Relaxed structures: amorphous W74N16Hf10

A learned potential made each cell by melting and quenching, and DFT then relaxed it at 0 K.

A cell of the glass, with its volume free (10 Hf, 16 N and 74 W atoms), relaxed in r2SCAN:
100
Lattice="11.5438 0 0 0 11.5438 0 0 0 11.5438" pbc="T T T"
W 2.374 0.551 0.027
W 3.351 3.048 0.044
W 1.748 7.629 0.497
W 6.226 9.731 0.454
W 0.494 9.815 0.485
W 5.365 1.059 0.67
W 8.077 0.332 1.148
W 0.467 5.294 1.084
W 10.266 7.499 1.148
W 3.605 9.878 1.222
W 5.404 4.336 1.296
W 10.154 3.587 1.65
Hf 11.389 0.634 1.749
Hf 7.906 5.677 1.82
W 1.551 2.886 2.146
W 2.929 5.173 2.094
N 9.49 1.603 2.185
W 5.416 7.778 2.178
N 10.256 5.702 2.324
W 7.837 8.738 2.306
W 3.238 0.622 2.444
W 10.196 9.713 2.417
N 1.531 6.625 2.451
W 7.63 2.528 2.605
W 6.039 11.17 2.768
W 1.573 10.015 2.937
W 4.901 2.633 3.216
W 2.879 7.822 3.351
W 8.779 0.087 3.733
W 4.922 5.736 3.698
N 2.948 2.118 3.79
W 10.725 2.16 3.972
W 9.332 4.675 4.016
Hf 11.508 6.82 3.986
W 7.249 6.913 4.423
W 1.513 0.803 4.563
W 6.693 3.982 4.673
Hf 2.317 3.854 4.823
N 9.34 6.544 4.805
W 6.99 9.752 4.78
W 11.2 10.332 4.806
Hf 4.124 10.671 4.881
W 6.447 1.209 5.01
N 1.031 5.568 5.368
W 4.752 7.765 5.363
N 0.741 2.491 5.494
W 8.746 2.377 5.743
N 11.508 8.337 5.749
W 1.95 8.815 5.656
W 9.411 8.19 5.923
N 4.771 0.717 6.074
Hf 11.091 4.118 6.1
N 5.518 9.501 6.239
W 8.897 10.888 6.217
W 2.887 6.359 6.317
W 8.301 5.433 6.411
N 3.426 4.287 6.585
W 5.405 5.316 6.614
W 11.378 0.879 6.66
W 4.44 2.487 6.839
W 6.944 8.034 7.065
W 0.317 6.679 7.155
N 10.109 2.56 7.318
W 2.144 10.985 7.28
Hf 6.121 11.246 7.495
W 6.787 3.094 7.623
W 11.433 9.537 7.579
W 4.101 9.135 7.771
N 0.772 4.747 7.955
N 10.331 11.204 8.088
W 9.58 6.989 8.392
Hf 8.922 1.225 8.485
W 9.186 4.138 8.598
W 2.75 4.161 8.561
W 4.696 6.762 8.634
W 8.887 9.741 8.702
N 6.836 1.472 8.844
Hf 0.039 2.946 8.781
W 2.107 7.544 8.788
W 7.22 5.814 8.923
W 2.278 1.425 9.067
W 4.833 1.788 9.433
W 5.164 4.376 9.648
W 6.553 8.875 9.554
W 0.533 5.675 9.801
W 11.411 0.061 9.886
W 2.003 9.93 9.861
W 4.447 10.831 9.916
W 11.109 8.28 10.036
W 7.107 0.027 10.268
W 4.067 8.249 10.708
W 9.792 5.194 10.852
W 8.444 7.61 10.912
W 3.247 5.685 10.951
W 9.8 1.734 11.052
Hf 7.547 3.27 11.068
N 5.419 2.93 11.175
W 0.729 2.882 11.295
W 9.347 10.108 11.345
W 6.058 6.583 11.363

A cell of the glass, with its volume free (10 Hf, 16 N and 74 W atoms), relaxed in r2SCAN:
100
Lattice="11.5537 0 0 0 11.5537 0 0 0 11.5537" pbc="T T T"
W 10.541 2.347 0.178
Hf 2.953 5.648 0.194
W 9.881 6.889 0.383
W 6.116 3.83 0.501
Hf 5.564 7.668 0.46
N 9.296 8.924 0.571
W 4.02 1.103 0.722
N 3.866 9.194 0.787
W 0.169 4.707 0.982
N 0.258 9.463 0.998
N 0.179 0.66 1.137
W 9.025 4.253 1.082
W 0.853 7.443 1.095
W 10.133 10.766 1.107
W 8.152 1.527 1.183
W 2.187 10.507 1.181
W 1.596 2.163 1.336
N 6.492 9.315 1.7
W 3.904 3.521 2.079
N 1.834 4.005 2.104
W 4.781 10.465 2.176
W 7.635 6.056 2.331
W 3.096 8.017 2.26
N 9.294 0.334 2.545
W 5.85 1.311 2.6
W 9.004 8.436 2.558
W 4.858 5.876 2.71
W 7.522 10.756 2.818
W 6.927 3.661 3.008
W 10.685 6.409 2.991
W 0.089 9.189 3.046
W 2.031 5.753 3.156
Hf 0.226 0.555 3.303
W 6.478 8.118 3.501
W 3.242 1.025 3.586
W 9.78 3.981 3.732
W 1.049 3.317 3.946
W 8.681 1.509 4.045
W 2.417 10.026 4.035
N 10.759 2.218 4.07
W 9.751 10.388 4.432
W 4.658 3.359 4.481
W 4.015 7.591 4.811
W 5.017 10.201 4.779
W 1.221 7.67 4.868
W 8.519 5.96 5.02
W 5.914 5.644 5.136
W 11.337 5.34 5.409
W 10.148 8.062 5.448
W 7.433 10.839 5.55
W 3.024 5.132 5.557
W 7.421 3.271 5.654
W 5.259 1.176 5.821
N 7.478 1.254 5.81
W 2.592 2.57 6.02
W 0.382 10.378 5.959
Hf 10.583 1.616 6.121
W 2.93 0.027 6.168
W 7.067 7.912 6.268
W 2.92 8.954 6.689
W 5.184 3.734 7.195
W 1.574 6.492 7.216
W 9.337 3.987 7.27
W 4.698 6.639 7.313
W 8.816 9.591 7.421
W 0.371 4.138 7.684
W 7.234 5.438 7.734
Hf 5.436 10.172 7.73
W 9.709 6.668 7.782
W 0.19 8.544 7.843
W 1.123 1.402 7.866
N 7.23 3.326 7.897
Hf 7.386 1.142 8.016
W 2.82 4.544 8.539
W 10.775 10.982 8.455
Hf 3.992 1.417 8.613
W 2.047 10.483 8.574
N 3.748 9.277 8.671
W 10.347 2.147 9.057
N 4.596 3.45 9.089
W 7.06 7.974 9.12
N 5.706 0.17 9.173
W 3.026 7.449 9.217
W 5.247 5.35 9.724
W 9.51 8.447 9.817
W 0.615 6.397 9.921
W 10.067 4.84 9.992
W 7.988 3.122 10.104
W 9.134 0.302 10.294
W 1.04 3.536 10.267
N 5.968 9.079 10.265
W 0.459 9.169 10.533
Hf 0.867 0.596 10.585
Hf 4.261 10.32 10.575
W 7.762 5.997 10.724
N 4.213 6.851 10.681
N 2.082 10.392 10.666
W 6.301 1.144 10.858
W 3.622 3.161 10.873
Hf 7.515 9.96 11.476

A cell of the glass, with its volume free (10 Hf, 16 N and 74 W atoms), relaxed in r2SCAN:
100
Lattice="11.5352 0 0 0 11.5352 0 0 0 11.5352" pbc="T T T"
W 7.844 6.252 0.366
W 10.888 2.799 0.478
W 5.131 7.662 0.622
W 7.731 9.458 0.61
W 2.708 9.163 0.898
N 8.57 11.444 0.901
W 0.817 0.315 1.008
W 7.406 3.42 1.034
W 11.404 9.032 1.029
W 10.456 5.248 1.434
W 3.051 5.453 1.393
N 2.532 3.606 1.58
W 3.476 0.162 1.686
W 7.238 0.929 2.149
N 11.068 1.597 2.116
W 9.414 7.688 2.134
W 5.621 5.298 2.225
Hf 4.403 2.803 2.345
W 5.371 9.965 2.327
W 0.989 6.971 2.362
W 9.932 11.169 2.434
N 5.325 0.638 2.553
W 6.784 7.625 2.645
W 9.321 2.661 2.675
W 1.543 10.062 3.011
Hf 0.966 3.621 3.053
W 3.88 7.766 3.087
W 8.273 5.336 3.168
W 7.889 10.064 3.625
W 10.794 9.066 3.844
W 2.603 1.153 4.059
N 2.849 3.195 4.149
W 11.478 0.961 4.187
W 3.108 5.389 4.17
W 10.647 6.129 4.325
W 7.024 3.264 4.44
N 1.112 5.635 4.399
W 5.639 0.186 4.508
W 5.856 5.876 4.707
W 1.589 7.87 4.722
W 8.489 1.08 4.865
W 5.808 8.815 4.891
W 3.473 9.941 4.926
W 10.018 3.606 4.95
W 8.383 7.892 4.977
N 0.248 2.754 5.193
W 4.622 3.259 5.334
W 9.777 10.535 5.759
W 1.02 10.655 5.75
W 8.154 5.557 6.048
W 3.865 7.181 6.125
W 11.015 8.041 6.291
W 3.801 0.741 6.378
Hf 2.007 2.9 6.401
W 1.203 5.889 6.506
W 7.324 10.359 6.511
W 6.335 1.681 6.716
W 10.905 1.688 6.926
W 8.473 3.146 7.046
W 6.498 7.384 7.166
W 5.934 4.469 7.34
W 1.95 8.649 7.33
W 10.295 5.226 7.432
Hf 4.802 9.661 7.411
N 4.865 6.133 7.471
W 8.981 8.04 7.847
W 8.481 0.606 8.078
Hf 10.956 10.296 8.207
W 2.354 11.111 8.212
W 0.728 4.058 8.53
N 2.616 3.515 8.629
W 4.385 2.716 8.703
Hf 3.238 5.593 8.717
N 10.421 0.788 8.846
W 5.67 0.333 8.885
W 0.319 7.235 8.851
N 9.865 6.568 9.011
W 8.084 5.443 9.128
W 7.695 9.875 9.209
N 4.2 10.429 9.319
W 9.766 2.706 9.416
W 7.079 2.883 9.449
Hf 3.473 8.491 9.848
W 0.662 1.051 9.926
W 6.609 7.657 9.963
N 4.725 6.828 10.105
N 0.29 3.22 10.288
W 0.965 9.646 10.288
W 10.567 5.143 10.437
W 9.769 8.087 10.623
W 3.048 0.077 10.679
N 7.323 4.452 10.771
W 7.418 0.713 10.94
Hf 5.208 4.919 10.889
N 2.725 5.324 10.945
Hf 9.979 11.095 10.884
Hf 2.404 3.116 11.121
W 5.044 1.734 11.21
W 1.146 6.705 11.217
W 5.421 10.306 11.186

A cell of the glass, with its volume free (10 Hf, 16 N and 74 W atoms), relaxed in r2SCAN:
100
Lattice="11.546 0 0 0 11.546 0 0 0 11.546" pbc="T T T"
W 1.89 7.172 0.035
W 8.428 0.497 0.231
W 5.677 0.983 0.302
W 7.985 7.719 0.412
N 3.585 1.481 0.549
W 1.743 2.682 0.453
N 2.204 10.458 0.62
W 9.31 5.377 0.89
W 10.341 2.877 1.053
W 3.134 5.124 1.129
N 5.211 10.592 1.174
W 10.655 8.025 1.312
W 10.75 10.796 1.316
W 7.252 2.889 1.483
W 6.238 5.559 1.787
W 6.153 8.85 1.977
W 1.813 9.082 2.045
W 8.503 9.939 1.955
Hf 3.315 0.009 2.053
W 3.949 7.429 2.068
Hf 4.419 2.878 2.152
W 0.465 1.302 2.336
W 6.442 0.286 2.653
N 0.523 7.718 2.798
W 8.879 1.341 2.911
Hf 11.416 5.685 2.924
N 2.067 5.508 3.019
N 0.336 10.727 2.981
W 1.747 3.513 3.096
W 8.757 4.317 3.206
W 8.568 7.352 3.167
W 3.92 5.373 3.968
W 6.491 2.95 4.102
Hf 11.104 9.095 4.135
N 2.836 11.483 4.058
W 10.916 3.017 4.233
N 9.649 5.913 4.157
W 6.202 6.816 4.158
W 1.985 7.269 4.24
W 4.599 8.831 4.238
N 5.663 10.626 4.395
W 10.798 0.307 4.463
W 4.628 0.858 4.613
W 1.822 1.483 4.826
Hf 7.831 10.767 4.98
W 2.427 10.069 5.38
W 8.713 2.296 5.488
W 3.709 3.228 5.488
W 8.194 5.396 5.591
N 9.983 10.295 5.582
W 1.094 4.398 5.813
W 10.727 6.477 5.786
W 5.646 5.031 6.152
W 4.044 7.776 6.489
W 6.805 8 6.542
W 4.983 10.325 6.524
N 8.018 0.657 6.577
W 6.237 1.978 6.583
N 1.849 2.558 6.657
W 1.221 7.869 6.664
W 9.376 8.762 6.665
W 0.278 10.646 6.746
W 11.462 1.742 6.793
W 10.238 4.021 7.078
W 2.999 5.513 7.152
Hf 3.314 1.088 7.437
N 5.492 0.378 7.752
W 9.122 6.213 7.967
N 10.636 0.543 8.127
W 4.661 3.66 8.14
W 7.464 4.016 8.11
Hf 7.463 10.696 8.067
W 8.949 1.724 8.192
W 2.299 9.975 8.421
W 0.553 5.926 8.486
W 5.599 6.189 8.621
N 9.229 9.588 8.6
W 11.136 8.697 8.675
Hf 1.424 3.21 8.803
W 5.095 8.699 8.864
W 2.74 7.561 9.17
W 7.723 8.08 9.219
Hf 6.312 1.621 9.325
W 4.576 11.085 9.375
W 10.232 4.175 9.685
W 3.128 5.131 9.978
Hf 11.126 0.899 10.147
W 3.828 2.453 10.29
W 7.716 5.634 10.286
W 10.35 6.978 10.45
W 2.381 0.21 10.638
W 8.315 2.882 10.684
N 0.124 2.978 10.71
W 9.409 9.76 10.66
W 0.804 9.537 10.849
W 5.725 4.133 10.934
W 6.521 9.977 11.023
W 5.18 6.978 11.158
W 0.395 5.003 11.479
W 3.857 9.324 11.516

A cell of the glass, with its volume free (10 Hf, 16 N and 74 W atoms), relaxed in r2SCAN:
100
Lattice="11.5283 0 0 0 11.5283 0 0 0 11.5283" pbc="T T T"
W 10.056 1.491 0.068
Hf 9.271 9.547 0.637
W 5.186 0.686 0.728
W 0.984 2.455 0.71
W 5.617 7.807 0.809
W 0.447 11.104 1.138
W 1.319 5.817 1.178
N 1.966 7.907 1.165
W 6.499 2.915 1.281
N 8.101 7.431 1.531
W 3.641 3.001 1.622
W 4.369 5.504 1.591
W 9.915 6.421 1.562
Hf 3.251 9.789 1.671
W 8.01 0.806 1.861
W 6.253 10.068 1.9
W 9.99 3.771 1.969
W 7.327 5.51 2.119
W 0.124 8.346 2.058
N 8.219 10.066 2.55
W 2.542 0.935 2.684
W 10.889 1.176 2.899
W 1.225 3.159 3.161
W 5.426 1.113 3.359
W 7.891 8.014 3.446
W 5.454 4.091 3.547
Hf 2.518 7.663 3.466
W 10.078 10.12 3.548
W 5.384 7.165 3.624
N 8.692 1.106 3.657
W 2.956 5.024 3.668
W 0.359 5.653 3.728
W 1.143 10.474 3.731
W 7.979 3.085 3.833
N 2.961 9.695 4.048
W 9.285 5.623 4.132
W 4.894 9.564 4.444
W 7.37 10.815 4.379
W 3.599 2.397 4.73
W 10.62 3.233 4.741
W 11.167 8.137 4.841
W 1.241 1.15 5.209
W 6.881 5.736 5.167
W 9.485 0.81 5.482
W 1.567 3.856 5.784
W 6.134 3.111 5.916
W 4.225 4.917 6.026
W 2.235 9.166 6.005
W 1.909 6.566 6.129
Hf 5.266 0.38 6.21
N 3.123 1.161 6.321
W 6.738 8.549 6.309
W 9.094 9.712 6.288
N 7.635 11.453 6.297
W 10.932 5.389 6.35
W 8.952 7.033 6.412
W 4.449 7.485 6.371
W 11.496 10.796 6.409
W 8.609 3.961 6.553
W 11.055 2.101 7.207
W 7.96 1.519 7.659
N 5.685 1.945 7.677
N 0.705 6.144 7.763
Hf 11.344 8.085 7.814
Hf 3.57 2.803 7.914
W 6.725 5.928 7.884
W 4.747 9.762 7.853
Hf 2.388 11.42 7.853
N 0.283 0.27 8.245
W 7.239 10.518 8.305
W 0.813 4.06 8.383
W 3.915 5.734 8.553
W 2.774 8.257 8.558
W 9.28 5.489 8.751
W 8.554 8.368 8.848
W 6.626 3.405 8.867
W 9.627 2.861 9.223
Hf 9.995 11.127 9.211
W 5.16 0.633 9.329
N 2.992 1.294 9.297
W 5.618 7.821 9.335
N 4.382 3.983 9.545
W 0.863 1.861 9.664
W 1.335 6.289 9.701
N 10.456 8.878 9.657
W 4.079 9.825 10.483
W 7.546 1.347 10.583
W 10.433 6.973 10.589
W 2.708 4.173 10.785
Hf 5.693 5.178 10.793
Hf 0.915 8.973 10.761
W 6.744 10.152 10.847
N 6.848 3.328 10.882
W 11.245 4.35 10.933
W 7.816 7.084 11.081
W 2.848 0.757 11.214
W 8.582 4.394 11.205
W 3.344 7.181 11.225
N 10.585 10.992 11.231
N 2.171 10.482 11.468

A cell of the glass, with its volume free (10 Hf, 16 N and 74 W atoms), relaxed in r2SCAN:
100
Lattice="11.5484 0 0 0 11.5484 0 0 0 11.5484" pbc="T T T"
W 6.331 4.089 0.072
N 9.991 4.768 0.367
W 9.654 0.942 0.592
W 2.239 1.636 0.574
W 2.149 10.165 0.608
N 9.958 8.31 0.654
Hf 2.537 7.081 0.831
W 6.486 9.559 0.85
W 8.248 5.425 0.99
Hf 11.279 3.372 1.404
N 1.875 3.76 1.376
W 3.83 4.563 1.643
W 7.946 2.414 1.734
W 5.61 6.863 1.652
Hf 11.06 6.702 1.781
W 8.345 7.944 1.834
W 5.045 2.139 1.875
W 10.753 9.816 1.884
W 4.192 9.178 2.024
W 0.536 0.527 2.344
W 8.348 10.688 2.471
W 3.218 0.093 2.571
W 6.524 4.307 2.809
N 10.955 4.952 2.796
N 1.445 7.065 2.878
W 5.865 11.302 2.885
W 1.503 9.091 3.033
W 2.357 2.635 3.095
N 4.965 5.654 3.147
W 9.632 1.248 3.351
N 5.511 2.938 3.821
W 3.546 7.043 3.761
Hf 9.29 4.462 3.94
Hf 1.209 5.149 3.868
W 6.269 8.934 3.918
W 9.1 8.332 4.293
W 7.258 1.91 4.496
W 10.963 10.737 4.529
W 4.386 1.446 4.566
W 0.11 2.248 4.601
W 4.189 4.424 4.666
N 8.818 6.391 4.71
W 3.683 9.967 4.72
W 1.79 0.4 4.851
Hf 6.736 6.282 4.944
N 1.402 9.84 4.968
W 8.146 10.958 5.113
W 0.313 7.993 5.237
N 0.041 6.013 5.544
W 2.393 3.125 6.02
N 5.882 4.489 5.994
W 5.713 11.037 5.997
W 11.125 4.155 6.192
W 4.413 7.87 6.168
W 2.248 6.108 6.337
W 9.501 1.437 6.414
W 7.834 3.681 6.415
Hf 9.548 6.456 6.619
W 9.954 9.573 6.631
W 5.522 2.462 6.739
W 7.183 8.777 6.66
W 3.359 0.673 6.95
W 1.675 10.12 7.012
W 0.545 1.421 7.373
W 4.611 5.151 7.399
N 7.736 6.874 7.622
W 0.318 8.005 7.93
W 7.769 11.328 7.895
W 4.208 9.79 8.049
W 1.028 4.286 8.248
N 1.222 6.245 8.156
W 9.793 3.422 8.291
W 3.447 3.065 8.498
W 5.87 7.359 8.461
W 3.037 7.021 8.745
W 11.186 10.719 8.667
W 5.262 0.659 8.841
Hf 8.911 8.342 8.938
W 6.668 2.903 9.128
W 7.612 5.349 9.117
N 10.589 7.258 9.319
W 9.518 1.001 9.391
W 2.496 0.454 9.535
W 6.473 9.83 9.623
W 2.181 9.402 9.667
W 0.232 2.317 9.965
N 2.34 2.493 10.236
Hf 10.856 5.411 10.177
W 4.541 5.521 10.314
W 4.408 2.569 10.85
W 8.92 3.23 10.846
W 4.495 8.417 10.758
Hf 11.513 8.377 10.857
W 2.062 4.485 10.96
W 7.023 7.188 10.972
W 0.133 11.387 11.149
W 6.905 0.852 11.211
W 8.844 9.948 11.285
N 0.762 6.326 11.537
W 4.496 11.306 11.514
